Relaxed structures: P63/mcm Sc5Ge3(10-10) on I4/mmm In(101)

2 cells of Sc5Ge3(10-10) on 10 of In(101), with [0001] along [10-1]; the film is strained by +4.3% and −2.1% in the plane and −0.4% along its normal. The learned potential PET-MAD placed the film on the substrate, for up to three pairs of terminations. DFT then relaxed up to 6 Å on each side of the interface, with the rest of the substrate held and the rest of the film rigid, and the same atoms of each slab alone.

The interface (24 Ge, 50 In and 40 Sc atoms), relaxed in r2SCAN+rVV10:
114
Lattice="0 5.7638 0 -16.5349 0 0 0 0 38.4" pbc="T T F"
In -14.882 1.05 6.811
In -11.575 1.05 6.811
In -8.268 1.05 6.811
In -4.96 1.05 6.811
In -1.653 1.05 6.811
In -13.228 3.932 6.811
In -9.921 3.932 6.811
In -6.614 3.932 6.811
In -3.307 3.932 6.811
In 0 3.932 6.811
In -13.228 0.064 9.519
In -9.921 0.064 9.519
In -6.614 0.064 9.519
In -3.307 0.064 9.519
In 0 0.064 9.519
In -14.881 2.946 9.519
In -11.574 2.946 9.519
In -8.267 2.946 9.519
In -4.96 2.946 9.519
In -1.653 2.946 9.519
In -13.228 1.969 12.15
In -9.921 1.969 12.15
In -6.614 1.969 12.15
In -3.307 1.969 12.15
In 0 1.969 12.15
In -14.882 4.851 12.15
In -11.575 4.851 12.15
In -8.268 4.851 12.15
In -4.96 4.851 12.15
In -1.653 4.851 12.15
In -1.69 0.834 14.707
In -9.887 3.722 14.717
In -11.737 1.171 14.849
In -4.913 1.218 14.782
In -6.664 4.106 14.784
In -8.098 1.189 14.859
In -16.364 4.056 14.859
In -3.474 4.062 14.864
In -14.945 1.166 14.995
In -13.156 4.048 14.993
In -1.564 2.666 16.959
In -9.984 5.577 16.96
In -14.94 3.766 17.648
In -13.112 0.878 17.652
In -4.806 1.283 17.682
In -6.708 4.161 17.685
In -16.197 0.768 18.117
In -7.85 1.371 18.121
In -11.853 3.643 18.115
In -3.667 4.262 18.121
Sc -10.861 1.067 19.707
Sc -2.563 1.138 19.682
Sc -0.661 3.945 19.7
Sc -8.957 4.021 19.681
Sc -14.013 2.467 20.3
Sc -5.774 2.596 20.293
Sc -14.042 5.35 20.308
Sc -5.749 5.478 20.298
Ge -8.297 1.089 20.794
Ge -0.013 1.115 20.806
Ge -11.507 3.994 20.805
Ge -3.224 3.968 20.793
Ge -12.402 1.06 22.145
Ge -4.126 1.127 22.136
Ge -15.655 3.938 22.142
Ge -7.395 4.007 22.136
Sc -9.899 2.539 22.579
Sc -1.629 2.536 22.589
Sc -9.893 5.418 22.583
Sc -1.621 5.421 22.572
Sc -14.998 1.076 23.189
Sc -6.727 1.112 23.181
Sc -13.058 3.959 23.189
Sc -4.794 3.995 23.18
Sc -12.01 1.098 24.837
Ge -8.958 1.09 24.837
Sc -3.742 1.098 24.837
Ge -0.691 1.09 24.837
Sc -16.046 3.972 24.836
Ge -10.831 3.986 24.836
Sc -7.779 3.972 24.836
Ge -2.563 3.986 24.836
Sc -15.019 1.092 26.497
Sc -6.751 1.092 26.497
Sc -13.037 3.977 26.497
Sc -4.77 3.977 26.497
Sc -9.892 2.535 27.105
Sc -1.625 2.535 27.105
Sc -9.894 5.418 27.108
Sc -1.627 5.418 27.108
Ge -12.418 1.095 27.47
Ge -4.15 1.095 27.47
Ge -15.635 3.977 27.47
Ge -7.368 3.977 27.47
Ge -8.316 1.094 29.089
Ge -0.049 1.094 29.089
Ge -11.47 3.976 29.087
Ge -3.203 3.976 29.087
Sc -14.029 2.534 29.332
Sc -5.762 2.534 29.332
Sc -14.029 5.417 29.331
Sc -5.762 5.417 29.331
Sc -10.922 1.094 29.91
Sc -2.655 1.094 29.91
Sc -8.869 3.977 29.909
Sc -0.602 3.977 29.909
Ge -12.923 1.093 31.57
Ge -4.656 1.093 31.57
Ge -15.136 3.975 31.571
Ge -6.869 3.975 31.571
Sc -15.624 1.095 31.691
Sc -7.356 1.095 31.691
Sc -12.434 3.986 31.689
Sc -4.167 3.986 31.689

The strained slab of P63/mcm Sc5Ge3(10-10) alone (24 Ge and 40 Sc atoms), relaxed in r2SCAN+rVV10:
64
Lattice="0 5.7638 0 -16.5349 0 0 0 0 25.6" pbc="T T F"
Sc -11 1.085 6.875
Sc -2.733 1.085 6.875
Sc -8.782 3.965 6.875
Sc -0.514 3.965 6.875
Sc -14.027 2.524 7.357
Sc -5.759 2.524 7.357
Sc -14.025 5.406 7.356
Sc -5.757 5.406 7.356
Ge -8.307 1.083 7.458
Ge -0.04 1.083 7.458
Ge -11.474 3.964 7.458
Ge -3.207 3.964 7.458
Ge -12.43 1.084 9.219
Ge -4.162 1.084 9.219
Ge -15.62 3.965 9.219
Ge -7.352 3.965 9.219
Sc -9.89 2.524 9.555
Sc -1.623 2.524 9.555
Sc -9.891 5.406 9.551
Sc -1.624 5.406 9.551
Sc -15.022 1.082 10.185
Sc -6.754 1.082 10.185
Sc -13.027 3.965 10.185
Sc -4.76 3.965 10.185
Sc -12.007 1.086 11.851
Ge -8.955 1.078 11.851
Sc -3.739 1.086 11.851
Ge -0.688 1.078 11.851
Sc -16.043 3.959 11.85
Ge -10.827 3.973 11.851
Sc -7.775 3.959 11.85
Ge -2.56 3.973 11.851
Sc -15.015 1.08 13.511
Sc -6.748 1.08 13.511
Sc -13.034 3.965 13.511
Sc -4.767 3.965 13.511
Sc -9.889 2.523 14.12
Sc -1.621 2.523 14.12
Sc -9.891 5.406 14.122
Sc -1.623 5.406 14.122
Ge -12.414 1.083 14.485
Ge -4.147 1.083 14.485
Ge -15.632 3.965 14.484
Ge -7.364 3.965 14.484
Ge -8.313 1.081 16.103
Ge -0.045 1.081 16.103
Ge -11.467 3.963 16.101
Ge -3.2 3.963 16.101
Sc -14.026 2.522 16.346
Sc -5.758 2.522 16.346
Sc -14.026 5.404 16.345
Sc -5.759 5.404 16.345
Sc -10.919 1.081 16.924
Sc -2.651 1.081 16.924
Sc -8.866 3.964 16.923
Sc -0.598 3.964 16.923
Ge -12.92 1.081 18.584
Ge -4.653 1.081 18.584
Ge -15.133 3.962 18.585
Ge -6.866 3.962 18.585
Sc -15.62 1.083 18.705
Sc -7.353 1.083 18.705
Sc -12.431 3.974 18.704
Sc -4.163 3.974 18.704

The interface (24 Ge, 50 In and 40 Sc atoms), relaxed in r2SCAN+rVV10:
114
Lattice="0 5.7638 0 -16.5349 0 0 0 0 38.4" pbc="T T F"
In -14.882 1.05 6.736
In -11.575 1.05 6.736
In -8.268 1.05 6.736
In -4.96 1.05 6.736
In -1.653 1.05 6.736
In -13.228 3.932 6.736
In -9.921 3.932 6.736
In -6.614 3.932 6.736
In -3.307 3.932 6.736
In 0 3.932 6.736
In -13.228 0.064 9.444
In -9.921 0.064 9.444
In -6.614 0.064 9.444
In -3.307 0.064 9.444
In 0 0.064 9.444
In -14.881 2.946 9.444
In -11.574 2.946 9.444
In -8.267 2.946 9.444
In -4.96 2.946 9.444
In -1.653 2.946 9.444
In -13.228 1.969 12.075
In -9.921 1.969 12.075
In -6.614 1.969 12.075
In -3.307 1.969 12.075
In 0 1.969 12.075
In -14.882 4.851 12.075
In -11.575 4.851 12.075
In -8.268 4.851 12.075
In -4.96 4.851 12.075
In -1.653 4.851 12.075
In -0.167 4.024 14.609
In -11.667 0.911 14.706
In -9.864 4.037 14.726
In -13.403 3.714 14.775
In -3.508 4.335 14.807
In -15.123 1.083 14.872
In -5.309 1.346 14.87
In -2 1.336 14.942
In -6.723 4.215 14.921
In -8.499 1.217 15.345
In -11.138 2.883 17.192
In -13.29 5.629 17.206
In -0.421 2.633 17.392
In -3.556 2.73 17.39
In -16.385 5.511 17.384
In -6.307 1.708 17.74
In -7.96 4.148 17.823
In -2.807 5.583 17.778
In -10.354 0.078 17.874
In -14.087 2.741 17.906
Ge -14.831 5.595 19.744
Ge -9.844 2.724 19.752
Ge -1.7 2.731 19.779
Ge -6.555 5.616 19.762
Sc -12.345 1.296 19.991
Sc -12.31 4.184 20.012
Sc -4.131 1.262 20.11
Sc -4.174 4.141 20.094
Sc -1.014 5.601 20.515
Sc -15.521 2.719 20.587
Sc -7.245 2.695 20.625
Sc -9.216 5.601 20.672
Ge -13.307 2.722 22.299
Sc -10.294 2.719 22.334
Ge -5.062 2.711 22.346
Sc -2.012 2.716 22.345
Sc -14.462 5.601 22.323
Ge -11.448 5.613 22.321
Ge -3.165 5.587 22.328
Sc -6.22 5.603 22.364
Sc -15.516 2.717 23.966
Sc -7.271 2.718 23.977
Sc -9.236 5.604 23.983
Sc -0.956 5.598 23.96
Sc -12.378 1.276 24.59
Sc -4.11 1.276 24.59
Sc -12.38 4.159 24.594
Sc -4.113 4.159 24.594
Ge -9.854 2.715 24.996
Ge -1.587 2.715 24.996
Ge -14.902 5.605 24.999
Ge -6.634 5.605 24.999
Ge -13.988 2.712 26.473
Ge -5.721 2.712 26.473
Ge -10.768 5.602 26.472
Ge -2.501 5.602 26.472
Sc -16.516 1.278 26.881
Sc -8.248 1.278 26.881
Sc -16.514 4.159 26.877
Sc -8.246 4.159 26.877
Sc -11.403 2.717 27.472
Sc -3.136 2.717 27.472
Sc -13.356 5.597 27.472
Sc -5.088 5.597 27.472
Sc -14.41 2.714 29.126
Ge -9.245 2.719 29.129
Sc -6.142 2.714 29.126
Ge -0.978 2.719 29.129
Ge -15.517 5.601 29.127
Sc -10.353 5.601 29.128
Ge -7.25 5.601 29.127
Sc -2.085 5.601 29.128
Sc -11.43 2.715 30.959
Sc -3.162 2.715 30.959
Sc -13.334 5.599 30.951
Sc -5.067 5.599 30.951
Sc -16.513 1.274 31.34
Sc -8.245 1.274 31.34
Sc -16.514 4.158 31.337
Sc -8.246 4.158 31.337
Ge -14.14 2.716 31.775
Ge -5.873 2.716 31.775
Ge -10.62 5.6 31.78
Ge -2.353 5.6 31.78

The strained slab of P63/mcm Sc5Ge3(10-10) alone (24 Ge and 40 Sc atoms), relaxed in r2SCAN+rVV10:
64
Lattice="0 5.7638 0 -16.5349 0 0 0 0 25.6" pbc="T T F"
Ge -10.037 2.68 6.734
Ge -1.77 2.683 6.734
Ge -14.731 5.564 6.734
Ge -6.463 5.567 6.734
Sc -12.387 1.244 7.226
Sc -4.118 1.244 7.227
Sc -12.381 4.126 7.223
Sc -4.115 4.126 7.223
Sc -15.569 2.688 7.604
Sc -7.301 2.685 7.604
Sc -9.2 5.569 7.604
Sc -0.932 5.568 7.604
Ge -13.357 2.687 9.412
Sc -10.237 2.685 9.393
Ge -5.09 2.687 9.412
Sc -1.969 2.686 9.393
Sc -14.532 5.567 9.394
Ge -11.411 5.566 9.412
Sc -6.264 5.567 9.394
Ge -3.143 5.566 9.412
Sc -15.53 2.685 11.044
Sc -7.262 2.685 11.044
Sc -9.237 5.567 11.043
Sc -0.97 5.567 11.043
Sc -12.383 1.244 11.654
Sc -4.116 1.244 11.654
Sc -12.386 4.126 11.658
Sc -4.118 4.126 11.658
Ge -9.86 2.683 12.06
Ge -1.592 2.683 12.06
Ge -14.907 5.572 12.063
Ge -6.64 5.572 12.063
Ge -13.993 2.68 13.538
Ge -5.726 2.68 13.538
Ge -10.773 5.57 13.536
Ge -2.506 5.57 13.536
Sc -16.521 1.245 13.945
Sc -8.254 1.245 13.945
Sc -16.519 4.127 13.941
Sc -8.252 4.127 13.941
Sc -11.409 2.685 14.536
Sc -3.141 2.685 14.536
Sc -13.361 5.565 14.536
Sc -5.094 5.565 14.536
Sc -14.415 2.682 16.19
Ge -9.251 2.686 16.193
Sc -6.147 2.682 16.19
Ge -0.983 2.686 16.193
Ge -15.522 5.568 16.191
Sc -10.358 5.568 16.192
Ge -7.255 5.568 16.191
Sc -2.091 5.568 16.192
Sc -11.435 2.683 18.024
Sc -3.168 2.683 18.024
Sc -13.34 5.566 18.015
Sc -5.072 5.566 18.015
Sc -16.518 1.241 18.404
Sc -8.251 1.241 18.404
Sc -16.519 4.125 18.401
Sc -8.252 4.125 18.401
Ge -14.146 2.683 18.84
Ge -5.878 2.683 18.84
Ge -10.626 5.568 18.844
Ge -2.358 5.568 18.844

The interface (24 Ge, 50 In and 40 Sc atoms), relaxed in r2SCAN+rVV10:
114
Lattice="0 5.7638 0 -16.5349 0 0 0 0 38.4" pbc="T T F"
In -14.882 1.05 6.885
In -11.575 1.05 6.885
In -8.268 1.05 6.885
In -4.96 1.05 6.885
In -1.653 1.05 6.885
In -13.228 3.932 6.885
In -9.921 3.932 6.885
In -6.614 3.932 6.885
In -3.307 3.932 6.885
In 0 3.932 6.885
In -13.228 0.064 9.592
In -9.921 0.064 9.592
In -6.614 0.064 9.592
In -3.307 0.064 9.592
In 0 0.064 9.592
In -14.881 2.946 9.592
In -11.574 2.946 9.592
In -8.267 2.946 9.592
In -4.96 2.946 9.592
In -1.653 2.946 9.592
In -13.228 1.969 12.223
In -9.921 1.969 12.223
In -6.614 1.969 12.223
In -3.307 1.969 12.223
In 0 1.969 12.223
In -14.882 4.851 12.223
In -11.575 4.851 12.223
In -8.268 4.851 12.223
In -4.96 4.851 12.223
In -1.653 4.851 12.223
In -14.783 1.097 14.733
In -16.259 3.957 14.839
In -10.206 4.031 14.753
In -8.659 1.12 14.873
In -4.55 1.954 14.906
In -1.497 0.931 15.009
In -7.043 3.925 15.017
In -4.048 4.828 15.244
In -11.867 1.685 15.773
In -13.07 4.587 15.877
In -6.314 0.659 16.893
In -1.991 3.471 16.853
In -15.064 2.848 17.45
In -9.809 0.042 17.48
In -0.145 0.063 17.743
In -8.162 2.953 17.764
In -4.652 4.749 18.71
In -3.562 1.86 18.778
In -12.168 2.376 18.765
In -12.621 5.258 18.821
Sc -14.78 1.236 19.94
Sc -6.393 1.269 19.908
Sc -10 4.119 19.941
Sc -1.815 4.148 19.9
Ge -1.045 1.239 20.137
Ge -9.223 1.25 20.072
Ge -15.52 4.127 20.058
Ge -7.178 4.124 20.121
Sc -11.413 1.192 21.603
Sc -13.346 4.078 21.615
Sc -3.139 1.177 21.722
Sc -5.07 4.055 21.692
Sc -16.5 2.674 22.244
Sc -8.246 5.556 22.235
Sc -8.215 2.664 22.286
Sc -0.001 5.544 22.287
Ge -13.985 1.216 22.588
Ge -5.71 1.193 22.6
Ge -10.77 4.102 22.59
Ge -2.505 4.074 22.598
Ge -9.875 1.22 24.102
Ge -1.597 1.236 24.13
Ge -14.877 4.105 24.106
Ge -6.614 4.12 24.123
Sc -12.375 2.663 24.497
Sc -4.118 2.659 24.524
Sc -12.376 5.545 24.503
Sc -4.097 5.539 24.529
Sc -15.519 1.222 25.122
Sc -7.252 1.222 25.122
Sc -9.231 4.1 25.122
Sc -0.963 4.1 25.122
Ge -13.311 1.23 26.782
Sc -10.259 1.216 26.782
Ge -5.044 1.23 26.782
Sc -1.992 1.216 26.782
Sc -14.491 4.107 26.783
Ge -11.439 4.099 26.782
Sc -6.223 4.107 26.783
Ge -3.171 4.099 26.782
Sc -15.5 1.221 28.436
Sc -7.232 1.221 28.436
Sc -9.251 4.104 28.434
Sc -0.984 4.104 28.434
Sc -12.376 2.663 29.06
Sc -4.109 2.663 29.06
Sc -12.373 5.545 29.057
Sc -4.105 5.545 29.057
Ge -9.834 1.223 29.408
Ge -1.567 1.223 29.408
Ge -14.914 4.106 29.41
Ge -6.646 4.106 29.41
Ge -13.969 1.221 31.146
Ge -5.702 1.221 31.146
Ge -10.778 4.102 31.147
Ge -2.51 4.102 31.147
Sc -16.512 2.663 31.25
Sc -8.244 2.663 31.25
Sc -16.511 5.545 31.25
Sc -8.244 5.545 31.25
Sc -11.278 1.224 31.738
Sc -3.011 1.224 31.738
Sc -13.469 4.111 31.736
Sc -5.201 4.111 31.736

The strained slab of P63/mcm Sc5Ge3(10-10) alone (24 Ge and 40 Sc atoms), relaxed in r2SCAN+rVV10:
64
Lattice="0 5.7638 0 -16.5349 0 0 0 0 25.6" pbc="T T F"
Sc -14.946 1.455 6.845
Sc -6.677 1.455 6.845
Sc -9.771 4.336 6.845
Sc -1.504 4.336 6.845
Ge -9.337 1.454 6.988
Ge -1.07 1.454 6.988
Ge -15.38 4.336 6.989
Ge -7.112 4.336 6.988
Sc -11.306 1.455 8.713
Sc -3.039 1.454 8.714
Sc -13.41 4.337 8.714
Sc -5.143 4.337 8.714
Sc -16.492 0.013 9.245
Sc -8.225 0.013 9.245
Sc -16.492 2.895 9.246
Sc -8.224 2.895 9.246
Ge -13.937 1.454 9.445
Ge -5.67 1.454 9.445
Ge -10.78 4.336 9.445
Ge -2.512 4.336 9.445
Ge -9.83 1.454 11.103
Ge -1.563 1.453 11.103
Ge -14.887 4.337 11.104
Ge -6.619 4.337 11.104
Sc -12.359 0.014 11.477
Sc -4.091 0.014 11.477
Sc -12.358 2.896 11.473
Sc -4.091 2.896 11.473
Sc -15.503 1.456 12.088
Sc -7.235 1.456 12.088
Sc -9.214 4.333 12.088
Sc -0.947 4.333 12.088
Sc -10.243 1.449 13.748
Sc -1.975 1.449 13.748
Ge -13.295 1.464 13.748
Ge -5.027 1.464 13.748
Sc -14.474 4.34 13.749
Ge -11.422 4.332 13.749
Sc -6.207 4.34 13.749
Ge -3.155 4.332 13.749
Sc -15.483 1.454 15.402
Sc -7.216 1.454 15.402
Sc -9.235 4.337 15.401
Sc -0.967 4.337 15.401
Sc -12.356 0.014 16.024
Sc -4.089 0.014 16.024
Sc -12.36 2.897 16.026
Sc -4.092 2.897 16.026
Ge -9.818 1.456 16.374
Ge -1.55 1.456 16.374
Ge -14.897 4.339 16.376
Ge -6.63 4.339 16.376
Ge -13.953 1.454 18.112
Ge -5.685 1.454 18.112
Ge -10.761 4.335 18.113
Ge -2.494 4.335 18.113
Sc -16.495 0.015 18.217
Sc -8.227 0.015 18.217
Sc -16.495 2.896 18.216
Sc -8.228 2.896 18.216
Sc -11.262 1.457 18.705
Sc -2.994 1.457 18.705
Sc -13.452 4.344 18.702
Sc -5.185 4.344 18.702
